Relaxed structures: MgInAlTe4

In MgInAlTe4, every In atom was replaced by Sc, Sb or Tl. Each began in the structure of MgInAlTe4, and the atoms and the lattice relaxed within its symmetry.

MgInAlTe4 (I-4), relaxed in r2SCAN (VASP):
{"group": "I-4", "cell": {"a": 6.235, "c": 12.345}, "sites": [["Al", "2b", 0, 0, 0.5], ["In", "2d", 0, 0.5, 0.75], ["Mg", "2a", 0, 0, 0], ["Te", "8g", 0.2169, 0.2581, 0.3711]]}

MgInAlTe4 (I-4), relaxed in PBEsol (GPAW):
{"group": "I-4", "cell": {"a": 6.131, "c": 12.192}, "sites": [["Al", "2b", 0, 0, 0.5], ["In", "2d", 0, 0.5, 0.75], ["Mg", "2a", 0, 0, 0], ["Te", "8g", 0.2095, 0.2659, 0.3672]]}

MgInAlTe4 (I-4), relaxed in rVV10 (VASP):
{"group": "I-4", "cell": {"a": 6.24, "c": 12.468}, "sites": [["Al", "2b", 0, 0, 0.5], ["In", "2d", 0, 0.5, 0.75], ["Mg", "2a", 0, 0, 0], ["Te", "8g", 0.2097, 0.2671, 0.3691]]}

MgInAlTe4 (I-4), relaxed in PBE0 (VASP):
{"group": "I-4", "cell": {"a": 6.22, "c": 12.313}, "sites": [["Al", "2b", 0, 0, 0.5], ["In", "2d", 0, 0.5, 0.75], ["Mg", "2a", 0, 0, 0], ["Te", "8g", 0.2169, 0.2576, 0.3708]]}

MgInAlTe4 (I-4), relaxed in HSE06 (VASP):
{"group": "I-4", "cell": {"a": 6.223, "c": 12.335}, "sites": [["Al", "2b", 0, 0, 0.5], ["In", "2d", 0, 0.5, 0.75], ["Mg", "2a", 0, 0, 0], ["Te", "8g", 0.217, 0.2575, 0.371]]}

MgInAlTe4 (I-4), relaxed in LDA (SIESTA):
{"group": "I-4", "cell": {"a": 6.088, "c": 12.118}, "sites": [["Al", "2b", 0, 0, 0.5], ["In", "2d", 0, 0.5, 0.75], ["Mg", "2a", 0, 0, 0], ["Te", "8g", 0.2059, 0.2691, 0.3662]]}

MgScAlTe4 (I-4), relaxed in PBEsol (GPAW):
{"group": "I-4", "cell": {"a": 6.148, "c": 12.292}, "sites": [["Al", "2b", 0, 0, 0.5], ["Mg", "2a", 0, 0, 0], ["Sc", "2d", 0, 0.5, 0.75], ["Te", "8g", 0.2149, 0.2596, 0.368]]}

MgScAlTe4 (I-4), relaxed in rVV10 (VASP):
{"group": "I-4", "cell": {"a": 6.24, "c": 12.556}, "sites": [["Al", "2b", 0, 0, 0.5], ["Mg", "2a", 0, 0, 0], ["Sc", "2d", 0, 0.5, 0.75], ["Te", "8g", 0.2175, 0.259, 0.3692]]}

MgScAlTe4 (I-4), relaxed in PBE0 (VASP):
{"group": "I-4", "cell": {"a": 6.209, "c": 12.583}, "sites": [["Al", "2b", 0, 0, 0.5], ["Mg", "2a", 0, 0, 0], ["Sc", "2d", 0, 0.5, 0.75], ["Te", "8g", 0.2214, 0.2524, 0.3727]]}

MgSbAlTe4 (I-4), relaxed in PBEsol (GPAW):
{"group": "I-4", "cell": {"a": 6.141, "c": 12.309}, "sites": [["Al", "2b", 0, 0, 0.5], ["Mg", "2a", 0, 0, 0], ["Sb", "2d", 0, 0.5, 0.75], ["Te", "8g", 0.189, 0.2849, 0.3698]]}

MgSbAlTe4 (I-4), relaxed in rVV10 (VASP):
{"group": "I-4", "cell": {"a": 6.277, "c": 12.698}, "sites": [["Al", "2b", 0, 0, 0.5], ["Mg", "2a", 0, 0, 0], ["Sb", "2d", 0, 0.5, 0.75], ["Te", "8g", 0.1936, 0.2815, 0.3731]]}

MgSbAlTe4 (I-4), relaxed in PBE0 (VASP):
{"group": "I-4", "cell": {"a": 6.225, "c": 12.724}, "sites": [["Al", "2b", 0, 0, 0.5], ["Mg", "2a", 0, 0, 0], ["Sb", "2d", 0, 0.5, 0.75], ["Te", "8g", 0.2009, 0.2719, 0.3753]]}

MgSbAlTe4 (I-4), relaxed in HSE06 (VASP):
{"group": "I-4", "cell": {"a": 6.224, "c": 12.729}, "sites": [["Al", "2b", 0, 0, 0.5], ["Mg", "2a", 0, 0, 0], ["Sb", "2d", 0, 0.5, 0.75], ["Te", "8g", 0.2007, 0.2722, 0.3753]]}

MgTlAlTe4 (I-4), relaxed in PBEsol (GPAW):
{"group": "I-4", "cell": {"a": 6.103, "c": 12.388}, "sites": [["Al", "2b", 0, 0, 0.5], ["Mg", "2a", 0, 0, 0], ["Te", "8g", 0.2012, 0.2736, 0.369], ["Tl", "2d", 0, 0.5, 0.75]]}

MgTlAlTe4 (I-4), relaxed in rVV10 (VASP):
{"group": "I-4", "cell": {"a": 6.22, "c": 12.709}, "sites": [["Al", "2b", 0, 0, 0.5], ["Mg", "2a", 0, 0, 0], ["Te", "8g", 0.1999, 0.2761, 0.3717], ["Tl", "2d", 0, 0.5, 0.75]]}

MgTlAlTe4 (I-4), relaxed in PBE0 (VASP):
{"group": "I-4", "cell": {"a": 6.205, "c": 12.481}, "sites": [["Al", "2b", 0, 0, 0.5], ["Mg", "2a", 0, 0, 0], ["Te", "8g", 0.2106, 0.2635, 0.3725], ["Tl", "2d", 0, 0.5, 0.75]]}

MgTlAlTe4 (I-4), relaxed in HSE06 (VASP):
{"group": "I-4", "cell": {"a": 6.207, "c": 12.519}, "sites": [["Al", "2b", 0, 0, 0.5], ["Mg", "2a", 0, 0, 0], ["Te", "8g", 0.2105, 0.2636, 0.3727], ["Tl", "2d", 0, 0.5, 0.75]]}

MgTlAlTe4 (I-4), relaxed in LDA (SIESTA):
{"group": "I-4", "cell": {"a": 6.066, "c": 12.324}, "sites": [["Al", "2b", 0, 0, 0.5], ["Mg", "2a", 0, 0, 0], ["Te", "8g", 0.1969, 0.2775, 0.3685], ["Tl", "2d", 0, 0.5, 0.75]]}

MgTlAlTe4 (I-4), held on the lattice of MgInAlTe4, relaxed in r2SCAN (VASP):
{"group": "I-4", "cell": {"a": 6.234, "c": 12.345}, "sites": [["Al", "2b", 0, 0, 0.5], ["Mg", "2a", 0, 0, 0], ["Te", "8g", 0.2086, 0.2659, 0.3725], ["Tl", "2d", 0, 0.5, 0.75]]}

MgTlAlTe4 (I-4), held on the lattice of MgInAlTe4, relaxed in PBEsol (GPAW):
{"group": "I-4", "cell": {"a": 6.131, "c": 12.192}, "sites": [["Al", "2b", 0, 0, 0.5], ["Mg", "2a", 0, 0, 0], ["Te", "8g", 0.2012, 0.2736, 0.3684], ["Tl", "2d", 0, 0.5, 0.75]]}

MgTlAlTe4 (I-4), held on the lattice of MgInAlTe4, relaxed in rVV10 (VASP):
{"group": "I-4", "cell": {"a": 6.24, "c": 12.468}, "sites": [["Al", "2b", 0, 0, 0.5], ["Mg", "2a", 0, 0, 0], ["Te", "8g", 0.1996, 0.2765, 0.3709], ["Tl", "2d", 0, 0.5, 0.75]]}

MgTlAlTe4 (I-4), held on the lattice of MgInAlTe4, relaxed in PBE0 (VASP):
{"group": "I-4", "cell": {"a": 6.219, "c": 12.313}, "sites": [["Al", "2b", 0, 0, 0.5], ["Mg", "2a", 0, 0, 0], ["Te", "8g", 0.2099, 0.2642, 0.3718], ["Tl", "2d", 0, 0.5, 0.75]]}

MgTlAlTe4 (I-4), held on the lattice of MgInAlTe4, relaxed in HSE06 (VASP):
{"group": "I-4", "cell": {"a": 6.223, "c": 12.335}, "sites": [["Al", "2b", 0, 0, 0.5], ["Mg", "2a", 0, 0, 0], ["Te", "8g", 0.2099, 0.2643, 0.372], ["Tl", "2d", 0, 0.5, 0.75]]}
